Relaxed structures from a DFT study of interstitial Cl in amorphous In-Ga-Zn oxide (In:Ga:Zn = 10:1:1)

They can include metastable forms and reference structures, such as a clean host or a free molecule. Learned potentials proposed many of the starting structures, and made any amorphous part.

A periodic cell (ClGa6In60O105Zn6, charge -1), relaxed in r2SCAN:
178
Lattice="13.3139 0 0 0 13.3139 0 0 0 13.3139" pbc="T T T"
O 2.018 7.774 0.001
O 12.405 2.151 0.059
O 2.449 4.844 0.139
Zn 11.021 5.659 0.085
In 6.282 3.332 0.271
In 6.299 6.677 0.287
O 8.774 10.572 0.488
In 6.867 9.621 0.645
O 1.795 2.364 0.652
In 3.057 9.616 0.894
O 6.197 11.581 0.918
In 13.056 11.553 0.905
O 10.018 0.265 1.026
In 10.432 9.461 0.974
In 8.203 12.55 0.999
O 4.63 2.335 1.098
O 5.027 8.537 1.089
O 4.906 5.486 1.261
In 3.062 6.538 1.359
O 1.464 10.775 1.641
O 9.615 3.15 1.665
Ga 8.572 4.75 1.685
O 10.089 5.819 1.729
In 0.17 1.564 1.779
In 2.943 3.532 2.033
O 12.935 7.928 2.037
O 11.436 10.927 2.147
O 6.93 0.438 2.345
O 7.013 3.625 2.289
Cl 12.994 4.659 2.294
O 7.484 6.269 2.298
O 12.948 13.034 2.377
O 2.79 8.275 2.603
In 5.197 12.268 2.561
O 3.787 10.731 2.761
O 2.352 5.383 2.895
In 10.85 12.895 2.884
In 5.665 2.074 2.997
In 11.463 6.733 3.028
O 10.242 8.676 2.973
O 6.98 9.133 3.019
O 4.183 0.58 3.229
In 5.875 5.257 3.249
O 12.035 2.187 3.274
Ga 10.266 2.672 3.281
In 4.842 8.738 3.347
O 1.609 2.115 3.405
Ga 1.986 11.04 3.368
O 8.882 11.814 3.352
O 4.394 3.69 3.578
In 8.477 7.476 3.617
In 1.038 7.935 3.673
In 11.736 10.048 3.998
O 9.773 1.039 4.053
O 4.771 6.8 4.124
In 7.81 0.146 4.319
Ga 2.767 0.931 4.276
O 0.658 10.027 4.297
O 6.239 11.87 4.41
O 10.053 6.435 4.53
In 7.862 10.388 4.509
O 1.924 12.562 4.465
In 0.082 3.095 4.609
O 9.511 3.746 4.562
O 12.74 7.094 4.715
In 3.278 5.445 4.794
O 11.574 12.21 4.841
O 6.655 1.881 4.859
O 6.903 5.282 5.097
Zn 7.699 3.552 5.237
O 4.412 9.658 5.202
O 1.559 4.366 5.429
O 2.093 7.205 5.407
O 8.423 8.549 5.431
In 0.144 12.719 5.515
O 12.884 1.392 5.918
O 3.34 1.577 5.851
O 12.298 4.339 5.874
O 11.373 9.487 5.923
Ga 10.488 4.284 6.045
In 10.566 0.621 6.062
In 10.571 7.548 6.213
In 5.242 11.313 6.212
O 8.66 13.149 6.226
In 0.413 5.992 6.329
O 4.291 4.191 6.359
In 5.304 1.959 6.54
In 3.294 8.579 6.544
Zn 2.619 3.231 6.639
O 7.197 10.563 6.688
In 5.866 5.413 6.94
O 10.246 2.643 7.022
O 9.976 5.676 7.059
O 6.961 3.323 7.157
In 13.016 9.544 7.162
O 5.779 13.168 7.151
O 4.38 7.032 7.326
O 0.293 11.652 7.296
In 7.569 8.592 7.402
O 12.517 7.374 7.491
O 1.674 9.261 7.664
O 4.17 10.462 7.825
In 12.53 2.281 7.877
In 7.777 12.359 7.897
O 11.338 0.364 7.984
O 1.342 2.876 7.978
O 7.231 6.553 8.032
O 1.729 5.872 8.053
O 9.555 8.237 8.057
O 2.839 13.114 8.334
In 8.542 2.733 8.362
In 2.217 11.169 8.416
O 4.496 1.9 8.53
O 12.385 4.195 8.811
Ga 3.345 6.495 8.828
In 9.244 6.169 8.884
Zn 12.836 12.606 8.861
O 12.048 9.627 9.112
Zn 10.106 9.813 9.059
In 4.816 13.154 9.129
O 8.463 0.813 9.208
O 4.897 5.353 9.234
O 9.252 11.529 9.162
In 2.226 1.538 9.328
O 6.777 8.863 9.357
O 0.126 1.066 9.479
In 1.129 4.448 9.502
O 6.509 11.813 9.508
O 9.508 4.121 9.587
In 12.392 7.535 9.559
Zn 10.276 0 9.679
O 3.902 8.209 9.804
In 5.109 10.025 9.783
In 5.038 3.329 9.86
In 6.114 6.963 9.998
O 7.098 3.11 10.096
O 1.063 11.295 10.142
O 2.902 3.515 10.271
O 10.753 6.633 10.348
O 2.325 6.206 10.538
O 4.008 11.676 10.476
In 11.399 3.786 10.589
O 11.77 12.375 10.55
O 8.042 6.301 10.713
In 8.043 10.926 10.915
In 7.411 1.131 11.025
O 9.602 9.564 10.973
In 12.623 10.515 11.011
O 5.353 0.74 11.124
O 10.816 1.684 11.108
O 0.137 3.404 11.139
O 0.244 8.364 11.081
O 2.252 0.886 11.3
In 2.384 8.256 11.266
In 8.347 4.271 11.413
In 12.852 0.939 11.515
In 9.341 7.685 11.723
In 3.609 5.071 11.759
O 5.172 6.498 11.835
O 6.219 10.213 11.808
In 2.273 12.096 11.756
O 4.885 3.382 12.007
O 7.715 12.682 12.138
O 2.801 10.09 12.239
In 5.426 12.141 12.221
O 10.289 4.199 12.32
O 8.017 2.345 12.621
O 0.387 12.671 12.63
In 3.588 1.564 12.721
O 12.822 5.783 12.761
O 12.339 9.964 13.015
In 0.523 3.991 13.076
In 10.204 2.104 13.226
O 10.858 7.728 13.167
In 13.119 7.825 13.223
O 7.819 7.967 13.154
O 7.62 4.955 13.29
O 3.743 12.808 13.263

A periodic cell (ClGa6In60O105Zn6, charge -1), relaxed in HSE06:
178
Lattice="13.3139 0 0 0 13.3139 0 0 0 13.3139" pbc="T T T"
O 12.399 2.121 0.033
O 2.012 7.774 0.012
O 2.474 4.848 0.126
Zn 11.023 5.667 0.079
In 6.289 3.327 0.256
In 6.296 6.675 0.271
O 8.76 10.57 0.547
In 6.85 9.635 0.629
O 1.781 2.388 0.669
In 3.049 9.616 0.9
In 13.069 11.549 0.909
O 6.188 11.595 0.917
O 9.979 0.273 1.034
In 10.428 9.47 0.99
In 8.185 12.555 0.977
O 4.637 2.341 1.088
O 5.017 8.579 1.089
O 4.908 5.538 1.269
In 3.049 6.534 1.363
O 1.486 10.815 1.64
O 9.614 3.152 1.683
Ga 8.574 4.756 1.683
O 10.11 5.804 1.738
In 0.142 1.623 1.792
In 2.946 3.526 2.037
O 12.933 7.922 2.045
O 11.45 10.927 2.151
O 6.999 3.624 2.265
Cl 13.023 4.656 2.261
O 7.503 6.26 2.316
O 12.888 13.083 2.294
O 6.937 0.421 2.362
O 2.781 8.271 2.6
In 5.211 12.252 2.585
O 3.788 10.732 2.784
O 2.366 5.362 2.888
In 10.829 12.883 2.872
In 5.673 2.067 2.99
In 11.464 6.738 3.035
O 10.252 8.686 2.973
O 6.969 9.129 3.029
O 4.189 0.573 3.212
In 5.876 5.258 3.241
O 12.042 2.241 3.293
Ga 10.265 2.684 3.303
In 4.838 8.728 3.344
O 1.606 2.114 3.416
Ga 1.992 11.046 3.372
O 8.897 11.806 3.407
O 4.407 3.682 3.552
In 8.486 7.495 3.609
In 1.034 7.942 3.677
In 11.741 10.064 4.001
O 9.791 1.036 4.057
O 4.759 6.79 4.106
In 7.821 0.139 4.324
Ga 2.778 0.932 4.265
O 0.659 10.023 4.266
O 6.243 11.864 4.425
O 10.054 6.474 4.531
In 7.85 10.379 4.509
O 1.897 12.579 4.452
In 0.094 3.107 4.627
O 9.522 3.744 4.597
O 12.761 7.068 4.705
In 3.275 5.436 4.784
O 11.595 12.221 4.825
O 6.655 1.866 4.852
O 6.868 5.258 5.097
Zn 7.696 3.548 5.249
O 4.43 9.632 5.212
O 1.564 4.365 5.443
O 2.096 7.196 5.399
O 8.398 8.548 5.425
In 0.14 12.738 5.527
O 3.372 1.575 5.834
O 12.893 1.402 5.925
O 12.307 4.354 5.87
O 11.404 9.469 5.91
In 10.56 0.631 6.068
Ga 10.507 4.263 6.083
In 10.578 7.548 6.22
In 5.258 11.284 6.221
O 8.66 13.167 6.235
O 4.279 4.218 6.345
In 0.42 5.998 6.331
In 5.324 1.929 6.544
In 3.294 8.559 6.53
Zn 2.634 3.217 6.643
O 7.204 10.553 6.691
In 5.853 5.412 6.934
O 10.227 2.628 7.035
O 10.008 5.681 7.07
O 6.958 3.302 7.163
In 13.01 9.555 7.181
O 5.775 13.145 7.151
O 0.297 11.663 7.287
O 4.369 7.037 7.35
In 7.569 8.578 7.396
O 12.531 7.391 7.51
O 1.679 9.297 7.598
O 4.166 10.478 7.825
In 12.563 2.236 7.894
In 7.768 12.355 7.882
O 11.368 0.358 7.969
O 1.362 2.841 7.992
O 7.24 6.534 8.016
O 9.548 8.245 8.041
O 1.712 5.869 8.072
In 8.534 2.739 8.376
In 2.224 11.179 8.383
O 2.842 13.122 8.373
O 4.531 1.892 8.531
O 12.378 4.115 8.809
Ga 3.336 6.498 8.846
In 9.255 6.172 8.882
Zn 12.863 12.599 8.879
O 12.052 9.654 9.129
Zn 10.104 9.813 9.073
O 9.239 11.534 9.139
In 4.824 13.144 9.13
O 8.456 0.822 9.211
O 4.896 5.345 9.233
O 6.72 8.826 9.322
In 2.228 1.534 9.369
O 0.126 1.066 9.537
In 1.127 4.433 9.491
O 6.506 11.789 9.48
O 9.511 4.125 9.59
In 12.379 7.573 9.57
Zn 10.268 13.285 9.634
O 3.855 8.228 9.814
In 5.09 10.009 9.777
In 5.045 3.322 9.857
In 6.128 6.931 9.982
O 7.104 3.122 10.112
O 1.077 11.306 10.104
O 2.911 3.511 10.257
O 10.735 6.693 10.334
O 2.337 6.201 10.547
O 4.026 11.665 10.483
O 11.754 12.357 10.543
In 11.4 3.727 10.587
O 8.053 6.303 10.707
In 8.012 10.952 10.882
In 7.422 1.14 11.026
O 9.525 9.571 10.958
In 12.676 10.54 11.036
O 5.386 0.72 11.102
O 10.802 1.671 11.125
O 0.139 3.5 11.146
O 0.244 8.374 11.083
O 2.28 0.88 11.323
In 2.372 8.247 11.285
In 8.36 4.28 11.413
In 12.783 0.862 11.536
In 3.621 5.062 11.746
In 9.318 7.707 11.725
In 2.293 12.091 11.735
O 5.19 6.476 11.815
O 6.218 10.232 11.8
O 4.886 3.37 12.002
O 7.721 12.683 12.127
In 5.426 12.147 12.212
O 10.296 4.194 12.309
O 2.758 10.088 12.253
O 8.02 2.349 12.618
O 0.362 12.571 12.557
In 3.58 1.559 12.749
O 12.829 5.818 12.796
O 12.342 9.963 13.021
In 0.543 4.031 13.072
O 7.786 7.976 13.146
In 10.2 2.112 13.244
O 10.825 7.751 13.167
In 13.107 7.841 13.237
O 3.748 12.81 13.24
O 7.619 4.955 13.285

A periodic cell (Ga6In60O105Zn6), relaxed in r2SCAN:
177
Lattice="13.3139 0 0 0 13.3139 0 0 0 13.3139" pbc="T T T"
O 12.551 1.929 0.003
In 13.086 7.648 0.046
O 1.942 7.695 0.035
O 2.469 4.744 0.057
O 7.681 4.897 0.063
In 6.307 3.279 0.267
Zn 10.789 5.599 0.272
In 6.308 6.588 0.368
O 8.8 10.568 0.414
O 1.873 2.287 0.626
O 12.732 5.521 0.596
In 6.917 9.57 0.55
O 9.954 0.255 0.939
In 10.492 9.532 0.913
In 13.256 11.273 0.886
O 6.192 11.511 0.913
In 8.164 12.529 0.944
In 3.145 9.48 1.02
O 4.702 2.215 1.08
O 5.153 8.473 1.129
In 2.951 6.378 1.328
O 4.869 5.429 1.368
O 9.837 3.254 1.571
In 0.408 1.28 1.739
Ga 8.577 4.642 1.869
O 1.262 10.025 1.897
In 3.041 3.408 1.99
O 10.024 5.957 2.132
O 11.536 11.168 2.074
O 12.946 7.724 2.24
O 0.871 12.648 2.157
O 7.064 3.51 2.331
O 6.938 0.359 2.364
O 7.426 6.159 2.395
O 3.611 10.886 2.622
In 5.208 12.202 2.587
O 2.988 8.054 2.651
O 2.109 5.159 2.786
In 10.731 13.026 2.847
O 12.022 1.392 2.924
In 12.07 5.937 2.89
O 10.215 8.96 2.937
In 5.7 1.994 3.035
O 7.102 9.063 2.978
O 12.282 3.909 3.126
Ga 10.677 2.809 3.153
In 8.724 7.527 3.163
Ga 1.859 11.387 3.167
In 5.022 8.503 3.346
O 8.947 11.801 3.341
O 4.246 0.521 3.364
O 1.643 2.057 3.422
In 5.877 5.112 3.392
In 1.097 8.426 3.515
O 4.382 3.583 3.581
In 11.605 10.242 3.993
O 9.725 1.249 4.071
In 7.834 0.072 4.326
O 9.66 4 4.253
O 4.797 6.663 4.293
Ga 2.796 0.914 4.365
O 0.474 10.326 4.383
O 6.318 11.739 4.378
In 8.014 10.264 4.461
In 0.081 2.959 4.599
In 3.034 5.517 4.643
O 2.064 12.538 4.676
O 11.539 12.3 4.782
O 6.685 1.779 4.947
O 12.11 6.609 4.898
Zn 7.953 3.306 5.115
O 4.455 9.553 5.069
O 6.921 4.903 5.189
O 1.819 7.331 5.224
O 8.671 8.216 5.228
O 1.327 4.439 5.445
In 0.168 12.563 5.489
O 12.986 1.251 5.878
O 3.332 1.678 5.906
O 11.343 9.524 5.9
In 10.507 0.713 5.996
Ga 10.362 4.195 5.965
O 12.099 3.728 6.138
In 10.611 7.57 6.14
In 5.308 11.158 6.143
O 3.992 4.546 6.25
O 8.744 12.918 6.174
In 0.328 6.062 6.363
In 3.255 8.545 6.413
In 5.278 1.763 6.592
O 9.326 2.711 6.599
Zn 2.591 3.357 6.613
O 7.288 10.33 6.555
O 9.929 5.713 6.834
In 5.752 5.362 6.876
O 5.789 13.029 7.139
In 12.931 9.583 7.203
In 7.588 8.391 7.303
O 4.396 7.158 7.372
O 0.164 11.674 7.392
O 12.476 7.427 7.504
O 1.629 9.293 7.456
O 6.36 3.297 7.588
In 12.683 2.437 7.768
O 4.17 10.427 7.752
In 7.82 12.282 7.878
O 11.191 0.784 7.958
O 1.422 2.95 8.014
O 7.25 6.394 7.969
O 9.56 8.19 8.028
O 1.681 6.028 8.061
In 8.246 2.764 8.385
In 2.177 11.055 8.42
O 2.747 12.989 8.468
O 4.374 1.722 8.608
Zn 12.645 12.839 8.655
O 12.44 4.315 8.806
In 9.297 6.094 8.791
Ga 3.321 6.624 8.85
Zn 10.093 9.761 9.067
In 4.795 13.006 9.121
O 8.353 0.804 9.199
O 12.045 9.584 9.192
O 9.317 11.541 9.175
In 2.241 1.523 9.337
O 4.816 5.388 9.252
O 6.764 8.722 9.265
O 0.104 1.163 9.443
O 6.534 11.672 9.433
O 9.49 4.057 9.502
In 1.187 4.553 9.535
In 12.397 7.479 9.573
Zn 10.227 0.154 9.695
In 5.056 3.324 9.682
In 5.133 9.913 9.701
O 3.779 8.276 9.843
In 6.171 6.854 9.991
O 7.074 3.116 10.215
O 2.912 3.47 10.272
O 10.751 6.547 10.319
O 1.318 10.647 10.29
O 11.82 12.408 10.384
In 11.399 3.804 10.518
O 4.067 11.546 10.495
O 2.346 6.225 10.558
O 8.094 6.244 10.682
In 8.069 10.91 10.894
O 9.592 9.503 10.977
In 12.654 10.559 11.028
O 5.315 0.626 11.124
In 7.345 1.116 11.059
O 10.865 1.683 11.093
O 0.077 3.853 11.226
O 0.139 8.091 11.228
O 2.076 0.802 11.336
In 2.257 8.37 11.286
In 12.912 0.787 11.476
In 8.38 4.256 11.45
In 3.66 5.033 11.691
In 9.363 7.618 11.722
In 2.332 11.969 11.723
O 6.286 10.121 11.783
O 5.272 6.41 11.859
O 4.909 3.305 11.966
O 7.682 12.642 12.107
In 5.411 12.025 12.23
O 10.339 4.229 12.303
O 2.917 10.045 12.423
O 0.287 12.253 12.417
In 3.644 1.519 12.605
O 8.066 2.302 12.631
O 12.3 9.804 13.025
In 10.262 2.065 13.186
In 0.522 3.871 13.193
O 10.855 7.581 13.229
O 3.72 12.788 13.2
O 7.923 7.843 13.284
